Relaxed structures: amorphous SiO2/HfO2 with an oxide layer of 75% Al and 25% U

Each slab has the added oxide between SiO2 below and HfO2 above. Learned potentials melted, quenched and relaxed it. DFT then relaxed only its middle, for up to 12 steps.

A slab (Al6Hf24O111Si24U2), relaxed in r2SCAN:
167
Lattice="10.5 0 0 0 10.5 0 0 0 29" pbc="T T F"
O 2.17 0.05 5.313
O 4.675 0.869 5.338
O 9.89 1.242 5.272
O 7.197 1.579 5.515
O 4.207 8.718 5.675
O 5.341 3.475 5.794
Si 3.661 10.243 5.943
Si 0.76 0.581 5.966
Si 5.706 1.906 6.058
O 4.379 6.017 6.052
O 2.787 3.875 6.155
Si 8.631 1.666 6.266
Si 4.265 4.461 6.507
Si 4.683 7.5 6.665
O 0.191 9.733 6.672
O 0.354 4.46 6.823
O 1.183 1.843 6.891
O 8.65 3.185 6.855
O 6.298 7.531 6.927
Si 1.56 3.396 7.102
O 8.454 5.859 7.23
O 8.646 0.603 7.508
Si 9.352 4.511 7.459
O 3.704 10.429 7.568
O 5.608 1.663 7.675
Si 7.62 7.162 7.814
O 8.622 8.437 7.811
Si 9.533 9.768 7.815
O 3.813 7.754 8.021
O 4.452 4.374 8.132
Si 4.726 0.668 8.598
O 2.054 3.38 8.648
O 9.582 4.357 9.055
O 10.158 10.011 9.246
Si 3.307 4.219 9.3
O 7.088 6.906 9.298
O 5.972 0.01 9.447
O 2.688 5.752 9.438
Si 3.456 7.132 9.491
O 3.774 1.19 9.784
O 6.546 2.57 10.464
O 10.335 6.284 10.471
O 4.692 7.241 10.458
O 4.158 3.821 10.618
Si 10.125 4.643 10.554
Si 6.609 0.933 10.671
Si 6.307 6.837 10.71
Si 9.65 10.315 10.758
O 8.08 0.312 10.941
O 0.986 3.824 10.882
O 1.92 7.841 10.937
O 6.298 5.262 11.068
O 0.101 0.965 11.265
Si 5.702 3.767 11.264
Si 3.872 0.759 11.371
Si 0.262 7.48 11.434
O 9.844 8.812 11.386
O 3.622 9.653 11.505
Al 1.159 2.264 11.632
O 9.107 4.258 11.746
O 6.884 7.914 11.738
O 5.46 0.777 11.865
O 2.762 1.674 12.043
Si 2.633 8.639 12.245
O 5.739 3.449 12.846
O 0.342 6.992 12.958
O 1.472 9.502 12.951
O 0.443 2.662 13.253
O 3.173 7.613 13.338
Al 9.507 3.816 13.37
O 5.575 7.146 13.811
U 6.796 8.576 13.866
O 8.474 7.419 14.077
O 8.396 2.712 14.212
O 7.668 10.22 14.229
Si 9.944 6.731 14.334
O 9.798 5.132 14.437
Si 1.25 9.928 14.482
O 2.158 0.875 14.567
Si 1.378 2.38 14.553
O 2.449 3.521 14.62
Hf 6.417 2.929 14.664
O 4.447 9.586 14.824
O 10.242 10.244 14.794
O 4.588 2.057 15.231
O 3.771 5.695 15.166
U 3.931 7.571 15.34
Hf 8.963 1.125 15.503
Al 3.724 0.532 15.581
O 0.078 7.465 15.597
O 2.061 9.028 15.555
O 0.344 2.192 15.758
O 6.033 4.426 15.867
O 6.197 8.203 15.942
Hf 3.808 3.805 16.004
O 7.022 1.61 16.141
O 2.678 7.059 17.034
O 2.97 0.553 17.152
Hf 0.974 8.182 17.291
O 9.307 1.173 17.388
O 2.462 3.283 17.353
O 5.02 6.666 17.569
Hf 0.951 1.648 17.804
O 4.988 3.263 17.759
Hf 6.355 8.382 17.947
O 7.985 9.377 17.915
O 0.526 10.071 17.896
O 5.381 10.279 17.851
Hf 6.318 5.017 17.984
O 0.083 6.537 18.04
Hf 6.414 1.609 18.139
O 10.457 3.409 18.141
O 7.591 3.608 18.468
Al 0.653 4.95 18.547
O 7.568 6.614 18.547
O 2.524 8.6 18.94
Hf 3.622 10.369 19.02
Hf 3.58 6.841 19.076
Hf 9.264 10.29 19.088
Hf 3.511 3.255 19.206
O 2.331 5.107 19.181
Al 9.039 2.948 19.347
O 7.796 1.328 19.448
O 2.386 1.555 19.36
Al 9.212 6.732 19.374
O 4.914 1.575 19.621
O 4.979 5.03 19.583
O 5.02 8.391 19.59
O 9.904 8.391 19.642
O 10.286 1.543 19.676
O 9.853 5.053 19.771
O 3.721 3.242 21.279
O 8.973 3.236 21.275
O 8.966 6.746 21.276
O 3.714 6.751 21.283
O 3.712 10.249 21.28
O 8.963 10.246 21.274
O 1 3.243 21.467
O 6.249 3.244 21.467
O 0.993 6.745 21.474
O 6.241 6.746 21.477
O 0.991 10.246 21.474
O 6.24 10.245 21.476
Hf 5.128 1.496 21.762
Hf 10.378 1.495 21.759
Hf 5.132 4.993 21.764
Hf 10.383 4.991 21.758
Hf 5.126 8.497 21.768
Hf 10.377 8.496 21.76
Hf 2.465 3.243 22.862
Hf 7.717 3.24 22.858
Hf 2.463 6.746 22.865
Hf 7.716 6.743 22.861
Hf 2.461 10.247 22.864
Hf 7.713 10.244 22.86
O 3.756 1.496 23.237
O 9.006 1.49 23.233
O 3.76 4.994 23.233
O 9.011 4.99 23.227
O 3.755 8.501 23.24
O 9.007 8.495 23.231
O 1.314 1.499 23.289
O 6.566 1.497 23.288
O 1.32 4.993 23.288
O 6.572 4.992 23.288
O 1.314 8.496 23.288
O 6.567 8.495 23.291

A slab (Al6Hf24O111Si24U2), relaxed in r2SCAN:
167
Lattice="10.5 0 0 0 10.5 0 0 0 29" pbc="T T F"
O 2.688 8.373 5.214
O 8.114 7.74 5.311
O 5.634 8.903 5.254
O 8.917 5.226 5.546
O 0.233 7.231 5.536
O 9.83 2.774 5.759
O 2.514 5.866 5.884
Si 4.132 8.754 5.916
O 1.936 1.716 6.035
O 7.098 3.295 5.963
Si 9.237 6.753 5.974
Si 1.753 7.309 6.061
Si 7.04 8.724 6.058
O 4.581 2.198 6.224
O 4.945 4.82 6.205
Si 8.638 3.799 6.26
O 7.721 10.191 6.277
O 3.812 10.216 6.524
O 10.269 0.332 6.63
Si 0.407 1.832 6.586
Si 5.612 3.394 6.628
Si 3.354 1.25 6.735
Si 3.883 5.871 6.779
O 4.424 7.41 6.804
Si 8.854 0.055 7.39
O 9.16 6.843 7.597
O 6.888 8.104 7.58
O 1.863 7.658 7.681
O 8.757 3.938 7.886
O 0.353 2.418 8.124
O 8.46 1.379 8.24
O 5.71 3.415 8.232
O 3.043 1.366 8.304
O 3.432 5.638 8.334
O 9.001 9.326 8.434
Si 8.254 7.881 8.451
Si 9.342 2.672 8.718
Si 2.546 6.866 8.959
O 3.492 7.914 9.747
Si 5.671 3.145 9.798
Si 3.042 1.635 9.919
O 8.11 7.373 9.949
O 1.47 6.274 10.034
O 6.72 1.99 10.237
O 4.222 2.668 10.235
O 9.188 2.875 10.299
O 1.776 2.408 10.6
O 5.987 4.526 10.59
O 3.25 0.3 10.821
O 5.766 7.501 10.993
Si 7.989 2.219 11.225
Si 4.196 7.588 11.171
Si 7.322 7.381 11.346
Si 1.892 6.001 11.572
O 3.504 6.183 11.686
O 8.496 0.951 12.013
Si 1.629 2.885 12.148
O 1.337 4.552 12.096
Si 6.633 4.644 12.074
O 7.547 5.979 12.106
Si 2.947 10.046 12.237
O 7.476 3.304 12.321
O 7.841 8.553 12.315
O 3.868 8.707 12.26
O 1.394 9.665 12.345
O 1.182 6.974 12.659
O 0.466 2.06 12.86
O 2.901 2.858 13.149
O 5.536 4.774 13.249
Al 9.607 1.064 13.324
O 9.403 4.512 13.251
Al 0.63 8.581 13.461
O 3.433 0.29 13.6
Si 8.448 8.643 13.819
O 9.652 9.813 13.841
O 9.631 7.479 13.914
U 0.12 5.413 14.142
Hf 3.006 1.726 14.804
O 9.15 1.748 14.867
O 7.229 8.66 14.861
Hf 5.042 5.191 15.041
O 1.549 8.717 15.043
O 4.746 7.191 15.282
O 0.877 3.652 15.358
O 1.688 6.148 15.37
O 1.347 0.825 15.627
O 3.598 3.988 15.71
O 9.399 5.586 15.737
O 4.471 1.325 16.12
O 6.628 5.017 16.074
Al 5.99 8.341 16.071
Hf 10.342 2.126 16.261
Hf 2.978 7.843 16.256
Al 0.706 9.705 16.323
O 9.843 8.447 16.665
Hf 2.023 4.643 16.802
Al 9.725 6.73 16.983
O 4.523 8.875 17.051
O 7.735 0.033 17.192
O 3.282 6.219 17.533
O 7.013 8.023 17.463
O 10.347 0.278 17.622
Si 5.044 1.707 17.591
O 6.359 2.634 17.566
O 9.098 3.069 17.625
O 1.976 9.194 17.568
O 1.41 2.929 17.692
Hf 7.351 4.248 17.721
O 0.56 5.93 17.904
O 8.518 6.117 18.202
O 3.917 2.573 18.352
U 8.582 9.5 18.368
O 5.424 0.426 18.547
O 5.95 5.447 18.811
Al 6.89 6.998 18.902
O 10.206 8.56 19.245
Hf 4.397 9.458 19.264
Hf 2.303 2.581 19.431
Hf 4.092 6.128 19.409
Hf 1.246 9.788 19.384
Hf 9.521 2.357 19.503
Hf 9.978 5.544 19.605
O 5.373 7.751 19.587
O 2.978 0.475 19.837
O 8.325 0.798 19.833
O 0.671 1.203 19.804
O 0.459 3.913 19.853
O 8.364 4.208 19.866
O 2.999 4.489 19.911
O 2.797 8.027 19.863
O 7.937 7.956 19.934
O 4.217 2.59 21.563
O 9.468 2.582 21.565
O 4.223 6.082 21.563
O 9.472 6.085 21.562
O 4.222 9.58 21.566
O 9.471 9.582 21.565
O 1.692 2.583 21.76
O 6.942 2.583 21.759
O 1.698 6.085 21.755
O 6.947 6.085 21.762
O 1.695 9.584 21.761
O 6.946 9.582 21.757
Hf 2.808 0.834 22.049
Hf 8.059 0.833 22.049
Hf 2.811 4.334 22.047
Hf 8.059 4.333 22.049
Hf 2.814 7.834 22.049
Hf 8.064 7.833 22.05
Hf 0.222 2.582 23.149
Hf 5.472 2.583 23.147
Hf 0.229 6.083 23.144
Hf 5.476 6.083 23.149
Hf 0.226 9.581 23.149
Hf 5.479 9.582 23.147
O 4.182 0.839 23.518
O 9.431 0.834 23.522
O 4.179 4.336 23.523
O 9.432 4.336 23.519
O 4.187 7.832 23.523
O 9.438 7.835 23.523
O 1.372 0.832 23.576
O 6.622 0.832 23.572
O 1.373 4.334 23.57
O 6.621 4.332 23.573
O 1.379 7.832 23.572
O 6.628 7.835 23.574

A slab (Al6Hf24O111Si24U2), relaxed in r2SCAN:
167
Lattice="10.5 0 0 0 10.5 0 0 0 29" pbc="T T F"
O 8.064 9.692 5.18
O 6.904 7.275 5.421
O 8.141 2.042 5.621
O 1.685 6.778 5.691
O 9.667 7.594 5.696
O 1.143 9.414 5.685
O 4.306 6.373 5.817
Si 8.178 8.204 5.885
O 1.596 1.596 5.999
O 2.412 4.269 6.059
Si 8.206 0.493 6.175
Si 0.683 7.931 6.219
Si 2.838 5.842 6.345
O 10.346 3.455 6.374
Si 5.647 7.048 6.473
Si 0.858 0.258 6.567
Si 1.409 3.101 6.632
O 9.749 0.4 6.689
Si 8.802 3.103 6.698
O 8.108 4.556 6.873
O 5.395 8.51 7.203
O 6.993 0.261 7.27
O 7.948 8.412 7.506
O 6.148 6.028 7.622
O 0.767 7.976 7.849
O 2.857 6.079 7.939
Si 6.639 9.309 7.938
O 8.52 2.298 8.094
O 1.36 10.481 8.09
O 1.627 2.932 8.219
Si 7.375 5.182 8.19
Si 0.899 9.18 8.94
O 6.852 3.969 9.124
O 8.386 6.144 9.063
Si 2.794 5.631 9.439
Si 8.159 3.018 9.496
O 6.499 9.421 9.535
O 9.535 3.856 9.613
Si 2.332 2.921 9.698
O 3.383 4.155 9.659
O 1.205 5.631 9.793
O 10.162 9.724 9.884
O 1.784 8.483 10.049
O 3.208 1.649 10.186
O 3.679 6.666 10.264
Si 0.179 4.581 10.463
O 4.063 9.242 10.475
Si 8.54 6.447 10.655
O 1.18 3.319 10.833
O 7.922 2.233 10.879
Si 3.076 8.041 10.859
Si 5.582 9.509 10.867
O 8.662 8.006 11.016
O 5.512 0.578 11.345
O 7.123 5.98 11.264
O 9.764 5.592 11.382
Si 9.599 9.287 11.357
Si 4.19 1.555 11.511
O 4.69 3.088 11.815
O 5.961 8.323 11.939
O 8.736 0.051 12.002
Si 8.366 1.6 12.304
Si 6.235 6.758 12.355
O 2.763 7.772 12.381
O 4.92 5.801 12.501
O 0.118 8.823 12.491
O 3.329 1.023 12.734
Si 4.48 4.298 12.861
O 9.565 2.497 12.993
Al 1.42 8.132 13.369
O 7.264 1.82 13.529
O 3.007 4.311 13.492
O 7.05 6.684 13.747
O 5.668 3.852 13.983
Al 2.394 0.638 14.07
O 2.022 9.438 14.367
O 0.997 1.548 14.457
Si 10.3 2.571 14.451
Al 1.797 4.963 14.516
O 1.308 6.7 14.501
O 0.294 4.083 14.849
U 6.8 2.908 15.27
O 6.481 8.652 15.508
O 3.254 0.581 15.64
O 9.21 2.136 15.678
Hf 6.961 6.808 15.664
O 7.98 4.666 15.79
O 5.267 5.566 15.754
O 6.485 1.135 15.98
Al 2.517 9.447 16.079
O 4.367 3.019 16.196
O 2.507 5.252 16.163
Al 1.781 6.949 16.241
O 3.373 7.882 16.447
Al 6.887 9.991 16.427
O 0.975 8.549 16.556
O 8.748 7.06 16.698
O 8.508 10.065 17.14
U 4.343 4.811 17.243
Hf 9.449 5.083 17.178
Hf 3.333 1.613 17.359
O 1.417 1.995 17.385
O 6.394 3.461 17.536
Hf 9.796 1.424 17.569
O 0.602 6.361 17.654
O 5.949 6.891 17.758
Hf 9.827 8.496 17.796
O 3.094 10.033 17.784
O 5.85 9.883 17.884
O 10.088 3.405 18.113
O 0.262 10.277 18.139
Hf 4.368 8.32 18.247
O 3.266 3.647 18.452
O 3.474 6.318 18.557
O 8.321 5.248 18.797
O 8.225 1.475 18.93
O 8.218 8.414 19.242
Hf 1.402 3.031 19.328
O 2.89 1.415 19.44
Hf 6.943 3.094 19.388
Hf 7.032 6.672 19.425
Hf 1.814 10.217 19.448
Hf 7.108 10.196 19.4
Hf 1.698 6.704 19.463
O 0.39 8.268 19.722
O 2.925 8.452 19.677
O 0.37 1.432 19.939
O 5.884 1.449 19.886
O 0.853 4.918 19.943
O 5.899 4.886 19.879
O 5.715 8.394 19.935
O 1.679 3.159 21.536
O 6.934 3.156 21.544
O 6.934 6.649 21.541
O 1.683 6.655 21.536
O 1.679 10.152 21.535
O 6.928 10.158 21.543
O 4.404 3.155 21.73
O 9.655 3.159 21.74
O 4.407 6.655 21.738
O 9.655 6.659 21.733
O 4.403 10.158 21.738
O 9.649 10.155 21.728
Hf 0.264 1.405 22.016
Hf 5.519 1.407 22.027
Hf 0.27 4.909 22.021
Hf 5.521 4.904 22.024
Hf 0.268 8.409 22.018
Hf 5.517 8.406 22.024
Hf 2.931 3.155 23.12
Hf 8.182 3.156 23.131
Hf 2.931 6.654 23.124
Hf 8.184 6.655 23.126
Hf 2.928 10.155 23.123
Hf 8.182 10.154 23.125
O 1.632 1.405 23.489
O 4.073 1.41 23.548
O 6.885 1.409 23.503
O 9.327 1.401 23.544
O 1.633 4.91 23.499
O 4.075 4.901 23.543
O 6.886 4.905 23.502
O 9.329 4.91 23.549
O 1.636 8.407 23.493
O 4.077 8.404 23.548
O 6.888 8.405 23.494
O 9.33 8.408 23.546

A slab (Al6Hf24O111Si24U2), relaxed in r2SCAN:
167
Lattice="10.5 0 0 0 10.5 0 0 0 29" pbc="T T F"
O 3.106 8.949 5.223
O 0.48 10.253 5.252
O 5.95 8.423 5.375
O 4.925 0.256 5.704
O 8.492 9.428 5.811
Si 4.584 9.181 5.901
Si 1.683 9.349 5.946
O 8.967 1.576 5.953
O 7.892 6.78 6.049
Si 9.61 0.079 6.131
Si 7.364 8.308 6.219
O 0.907 7.991 6.34
O 6.48 2.259 6.467
O 8.209 4.13 6.643
O 10.202 5.732 6.762
Si 5.309 1.259 6.908
Si 8.014 2.541 6.875
Si 8.597 5.654 6.993
O 3.987 2.076 7.276
O 2.145 10.183 7.258
Si 0.682 6.831 7.418
O 4.511 8.769 7.495
O 10.131 0.107 7.688
O 2.105 6.207 7.79
O 7.072 8.589 7.802
O 5.833 0.377 8.171
O 1.533 2.036 8.236
Si 1.116 0.447 8.251
O 8.243 2.182 8.447
Si 5.747 9.278 8.441
Si 3.064 2.583 8.475
O 3.358 4.165 8.542
O 8.265 6.064 8.543
O 0.012 7.313 8.823
Si 2.675 5.5 9.109
O 3.513 6.795 9.672
Si 9.214 6.765 9.678
O 1.12 0.077 9.81
Si 8.032 1.452 9.848
O 5.49 8.642 9.875
O 7.687 10.366 10.011
O 3.206 2.238 10.094
O 8.234 7.85 10.347
O 6.759 2.267 10.453
O 9.458 1.594 10.594
O 2.23 4.749 10.569
Si 4.339 7.781 10.656
O 9.86 5.892 10.897
Si 0.092 0.474 11.013
Si 8.3 9.27 11.073
Si 3.019 3.453 11.215
O 3.535 9.073 11.343
O 9.849 9.583 11.344
Si 5.681 2.297 11.625
O 4.646 3.584 11.598
O 4.985 6.865 11.791
O 5.08 0.815 11.901
O 0.753 1.067 12.292
Si 10.064 6.188 12.502
O 7.554 9.454 12.497
Si 4.227 10.017 12.49
O 2.49 3.092 12.702
O 0.909 7.084 12.818
O 6.524 2.912 12.901
O 8.706 6.898 13.014
O 3.11 0.274 13.418
Al 1.897 1.598 13.386
O 10.249 4.821 13.413
Al 4.768 7.237 13.46
O 4.947 8.989 13.505
O 3.262 6.539 14.042
Al 7.476 2.212 14.134
Si 7.742 9.633 14.098
O 5.981 5.993 14.206
Si 1.744 7.17 14.249
O 6.847 0.552 14.381
O 9.166 2.231 14.436
U 4.979 4.061 14.412
Al 7.734 6.67 14.431
O 9.248 10.083 14.594
O 4.408 2.28 14.769
O 1.936 8.656 14.839
O 7.333 8.326 14.947
Si 10.213 5.106 15.047
O 1.427 1.061 15.06
Al 2.67 10.184 15.1
O 0.8 6.32 15.284
O 6.685 3.116 15.418
O 8.666 5.547 15.381
U 9.813 1.116 15.903
O 0.245 3.888 15.981
O 4.098 4.523 15.993
O 4.19 10.221 16.009
Hf 5.746 1.027 16.205
O 7.763 0.351 16.758
O 10.363 0.112 17.437
O 5.59 2.527 17.63
O 9.173 2.503 17.567
O 2.487 0.214 17.849
O 2.278 2.844 17.83
O 5.729 8.023 17.754
O 5.832 5.112 17.905
O 2.248 5.33 17.895
O 5.671 0.006 17.986
Hf 0.596 4.036 18.033
O 9.213 5.15 17.988
O 2.013 8.268 18.006
O 9.312 8.334 18.012
Hf 3.928 4.026 18.14
Hf 7.405 9.121 18.086
Hf 3.868 9.267 18.133
Hf 7.537 3.999 18.151
Al 0.448 9.026 18.535
Hf 9.299 1.3 19.342
Hf 2.258 1.407 19.334
Hf 5.709 6.6 19.325
Hf 5.692 1.399 19.445
Hf 9.243 6.633 19.409
Hf 2.186 6.681 19.395
O 0.413 2.487 19.477
O 7.506 2.475 19.502
O 3.976 7.723 19.533
O 4.027 2.537 19.625
O 7.448 7.669 19.58
O 7.647 10.4 19.699
O 7.489 5.149 19.835
O 0.515 5.2 19.804
O 4.011 5.211 19.802
O 0.435 7.707 19.794
O 0.426 10.393 19.787
O 4.021 10.451 19.857
O 2.248 1.081 21.478
O 5.749 1.081 21.482
O 9.249 1.082 21.482
O 2.25 6.333 21.487
O 5.749 6.329 21.485
O 9.252 6.333 21.484
O 2.252 3.806 21.677
O 5.751 3.802 21.678
O 9.252 3.806 21.682
O 2.252 9.054 21.68
O 5.752 9.052 21.676
O 9.251 9.054 21.678
Hf 0.502 4.921 21.969
Hf 4.002 4.919 21.967
Hf 7.502 4.918 21.966
Hf 0.5 10.169 21.963
Hf 4.003 10.167 21.962
Hf 7.503 10.169 21.965
Hf 2.252 2.331 23.064
Hf 5.751 2.33 23.068
Hf 9.251 2.33 23.068
Hf 2.25 7.583 23.072
Hf 5.751 7.581 23.068
Hf 9.251 7.582 23.069
O 0.501 1.036 23.435
O 4.001 1.035 23.433
O 7.502 1.035 23.439
O 0.5 6.287 23.443
O 4.003 6.286 23.44
O 7.502 6.286 23.438
O 0.504 3.476 23.492
O 4.001 3.477 23.492
O 7.5 3.476 23.494
O 0.5 8.729 23.491
O 4.002 8.728 23.492
O 7.5 8.727 23.493

A slab (Al6Hf24O111Si24U2), relaxed in r2SCAN:
167
Lattice="10.5 0 0 0 10.5 0 0 0 29" pbc="T T F"
O 5.563 3.87 5.211
O 8.309 4.967 5.225
O 2.836 3.386 5.445
O 0.028 6.51 5.484
O 0.514 9.245 5.6
O 0.252 3.848 5.708
O 1.137 1.319 5.903
Si 7.028 4.199 5.913
Si 9.777 5.136 5.947
O 6.629 0.207 6.105
O 9.182 0.542 6.124
O 7.637 2.713 6.121
Si 4.324 3.213 6.087
O 4.456 1.588 6.216
Si 1.472 2.885 6.181
Si 0.607 7.782 6.314
O 4.326 9.26 6.264
Si 0.201 0.11 6.436
Si 7.81 1.194 6.621
O 2.194 7.564 6.633
Si 5.103 0.162 6.657
O 6.644 5.121 7.208
Si 3.623 8.075 7.203
O 4.559 6.758 7.417
O 4.365 4.037 7.509
O 9.522 5.233 7.534
O 10.154 7.907 7.638
O 1.792 2.909 7.773
Si 5.218 5.362 7.976
O 0.399 10.289 8.057
O 7.838 1.337 8.222
O 5.194 0.178 8.265
O 3.38 8.829 8.629
Si 10.381 8.952 8.87
O 2.796 0.897 9.136
Si 9.212 5.191 9.132
Si 3.918 10.249 9.188
Si 2.275 2.423 9.26
Si 7.632 2.369 9.463
O 8.666 3.649 9.454
O 6.104 2.947 9.588
O 5.172 5.366 9.557
O 8.187 6.296 9.652
O 9.068 9.048 9.744
O 1.007 8.132 9.807
O 0.14 5.559 9.947
O 3.488 3.275 9.953
Si 4.963 3.879 10.214
O 1.053 2.517 10.339
Al 8.116 7.806 10.526
Si 1.092 6.714 10.586
O 7.671 1.363 10.707
O 6.483 8.338 10.738
O 4.345 9.998 10.714
O 2.611 6.081 10.83
Si 5.316 9.019 11.528
O 5.066 4.395 11.763
Si 0.639 2.316 11.892
Si 8.301 1.033 12.139
O 9.611 1.95 12.152
O 0.811 7.048 12.191
O 8.665 7.414 12.234
O 4.41 7.746 12.181
O 8.584 9.995 12.377
O 1.54 1.1 12.496
U 3.821 5.891 12.515
O 0.794 3.682 12.777
O 5.77 9.898 12.798
Si 9.978 7.049 13.116
O 4.68 1.894 13.23
O 7.221 1.483 13.289
O 3.175 4.359 13.435
Si 5.784 0.811 13.59
Al 8.2 8.879 13.623
O 9.956 5.645 13.886
Si 1.772 0.732 14.058
Si 0.188 4.223 14.191
O 6.839 7.816 14.182
O 2.844 10.046 14.238
Al 3.808 2.896 14.271
O 9.812 8.218 14.262
O 4.974 5.895 14.368
O 2.299 2.128 14.726
O 9.523 3.257 14.783
O 0.43 0.336 14.851
O 5.414 0.236 15.136
O 8.13 9.929 15.139
O 1.25 4.503 15.373
Al 3.922 9.829 15.541
O 7.846 5.504 15.657
U 6.121 6.844 15.717
O 6.922 2.211 15.807
O 4.495 8.177 15.92
O 4.087 3.212 15.995
Hf 9.981 9.643 16
Hf 8.172 3.602 16.111
Al 2.206 3.381 16.302
Hf 7.024 0.415 16.571
O 7.586 7.751 16.706
O 10.454 7.775 16.844
Hf 9.066 6.422 17.134
O 3.26 10.023 17.174
O 1.663 2.066 17.27
O 8.874 0.235 17.436
O 9.367 4.351 17.549
O 6.299 4.371 17.668
O 2.799 4.358 17.755
O 5.894 9.71 17.771
O 0.731 9.821 17.782
Hf 4.717 3.119 17.962
O 5.42 6.82 18.097
Hf 4.231 8.446 18.105
O 6.379 1.736 18.256
Al 0.887 8.027 18.434
Hf 2.09 0.805 18.551
O 2.563 7.355 18.6
O 0.329 6.275 18.819
O 8.18 6.338 18.928
O 3.979 1.553 19.065
Hf 2.321 5.366 19.326
Hf 6.312 5.446 19.354
Hf 9.683 10.383 19.37
Hf 5.864 0.268 19.501
Hf 9.558 4.786 19.54
O 0.459 1.29 19.607
O 4.423 4.428 19.705
O 0.425 8.875 19.94
O 4.383 9.317 19.88
O 7.706 9.87 19.895
O 7.726 4.041 19.987
O 0.889 4.08 19.958
O 2.501 0.076 21.562
O 6.005 0.073 21.562
O 9.504 0.077 21.563
O 2.51 5.326 21.576
O 6.008 5.325 21.576
O 9.511 5.33 21.582
O 2.505 2.799 21.767
O 6.008 2.798 21.764
O 9.507 2.802 21.771
O 2.509 8.046 21.759
O 6.007 8.044 21.76
O 9.508 8.049 21.768
Hf 0.759 9.164 22.044
Hf 4.258 9.162 22.042
Hf 7.756 9.162 22.046
Hf 0.757 3.917 22.063
Hf 4.257 3.914 22.056
Hf 7.757 3.916 22.061
Hf 6.005 1.324 23.149
Hf 2.504 1.324 23.15
Hf 9.504 1.324 23.152
Hf 2.51 6.58 23.157
Hf 6.008 6.578 23.159
Hf 9.51 6.581 23.164
O 0.752 0.029 23.519
O 4.255 0.031 23.514
O 7.754 0.029 23.519
O 0.765 5.283 23.539
O 4.26 5.283 23.531
O 7.758 5.283 23.536
O 0.755 2.471 23.585
O 4.255 2.472 23.58
O 7.754 2.471 23.583
O 0.762 7.727 23.578
O 4.259 7.728 23.578
O 7.756 7.726 23.58
